Relaxed structures from a DFT study of these cases:
- a 2-atom Pt cluster on Si(111), with one CH3 on each top Si atom
- a single Pt adatom on Si(111), with one CH3 on each top Si atom
- a 3-atom Pt cluster on Si(111), with one CH3 on each top Si atom
- a 4-atom Pt cluster on Si(111), with one CH3 on each top Si atom
- a 5-atom Pt cluster on Si(111), with one CH3 on each top Si atom
- a 6-atom Pt cluster on Si(111), with one CH3 on each top Si atom

They can include metastable forms and reference structures, such as a clean host or a free molecule. Learned potentials proposed many of the starting structures, and made any amorphous part.

A slab (C9H36Pt6Si54, net moment 2 μB), relaxed in rev-vdW-DF2 with the first 27 atoms held:
105
Lattice="11.531 0 0 -5.7655 9.9861 0 0 0 29.4" pbc="T T F"
H 1.919 1.111 2
H 5.762 1.111 2
H 9.606 1.111 2
H -0.003 4.44 2
H 3.841 4.44 2
H 7.684 4.44 2
H -1.925 7.769 2
H 1.919 7.769 2
H 5.762 7.769 2
Si 1.919 1.111 3.496
Si 5.762 1.111 3.496
Si 9.606 1.111 3.496
Si -0.003 4.44 3.496
Si 3.841 4.44 3.496
Si 7.684 4.44 3.496
Si -1.925 7.769 3.496
Si 1.919 7.769 3.496
Si 5.762 7.769 3.496
Si 3.841 0.002 4.28
Si 7.684 0.002 4.28
Si 11.528 0.002 4.28
Si 1.919 3.33 4.28
Si 5.762 3.33 4.28
Si 9.606 3.33 4.28
Si -0.003 6.659 4.28
Si 3.841 6.659 4.28
Si 7.684 6.659 4.28
Si 3.834 0.002 6.631
Si 7.684 0.003 6.639
Si 11.527 0.001 6.64
Si -1.92 3.332 6.638
Si 1.923 3.329 6.633
Si 5.759 3.333 6.631
Si -0.003 6.657 6.637
Si 3.84 6.662 6.639
Si 7.686 6.657 6.637
Si 0.003 2.221 7.43
Si 3.843 2.217 7.423
Si 7.683 2.227 7.419
Si -1.924 5.549 7.436
Si 1.919 5.547 7.429
Si 5.762 5.55 7.424
Si -3.848 8.876 7.43
Si -0.009 8.881 7.417
Si 3.838 8.881 7.444
Si 0.021 2.225 9.789
Si 3.842 2.214 9.775
Si 7.668 2.235 9.773
Si -1.922 5.547 9.795
Si 1.925 5.526 9.787
Si 5.762 5.545 9.777
Si -3.847 8.877 9.786
Si -0.023 8.885 9.77
Si 3.851 8.87 9.815
Si 9.605 1.132 10.531
Si 1.898 7.759 10.531
Si 1.933 1.102 10.597
Si 5.763 1.111 10.586
Si -0.002 4.439 10.602
Si 3.853 4.425 10.585
Si 7.681 4.448 10.593
Si -1.93 7.765 10.591
Si 5.776 7.754 10.591
C 1.993 1.092 12.502
C 5.775 1.138 12.499
C 9.539 1.323 12.46
C 0.011 4.432 12.52
C 3.854 4.379 12.491
C 7.646 4.491 12.507
C 5.785 7.727 12.495
C -1.932 7.771 12.507
C 1.732 7.822 12.461
H 9.811 2.368 12.668
H 0.674 7.687 12.712
H 10.355 0.537 12.761
H 8.528 1.096 12.822
H 2.432 6.927 12.756
H 2.099 8.796 12.811
H 2.669 0.303 12.861
H 6.405 0.34 12.917
H 4.761 1.005 12.903
H 2.361 2.052 12.892
H 6.16 2.097 12.873
H 0.547 3.554 12.911
H 4.524 3.591 12.863
H 2.847 4.169 12.878
H -1.01 4.416 12.929
H 6.615 4.423 12.883
H 0.512 5.327 12.922
H 4.17 5.335 12.934
H 8.074 5.432 12.879
H -1.361 6.923 12.911
H 6.477 6.969 12.885
H 4.782 7.489 12.891
H -2.957 7.701 12.898
H -1.489 8.696 12.905
H 6.075 8.703 12.914
H 1.007 0.903 12.965
H 8.218 3.666 12.953
Pt 10.428 0.789 14.541
Pt 2.359 6.993 14.56
Pt 4.192 8.47 15.394
Pt 11.224 0.18 16.823
Pt 3.264 6.57 16.843
Pt 3.534 8.878 17.82
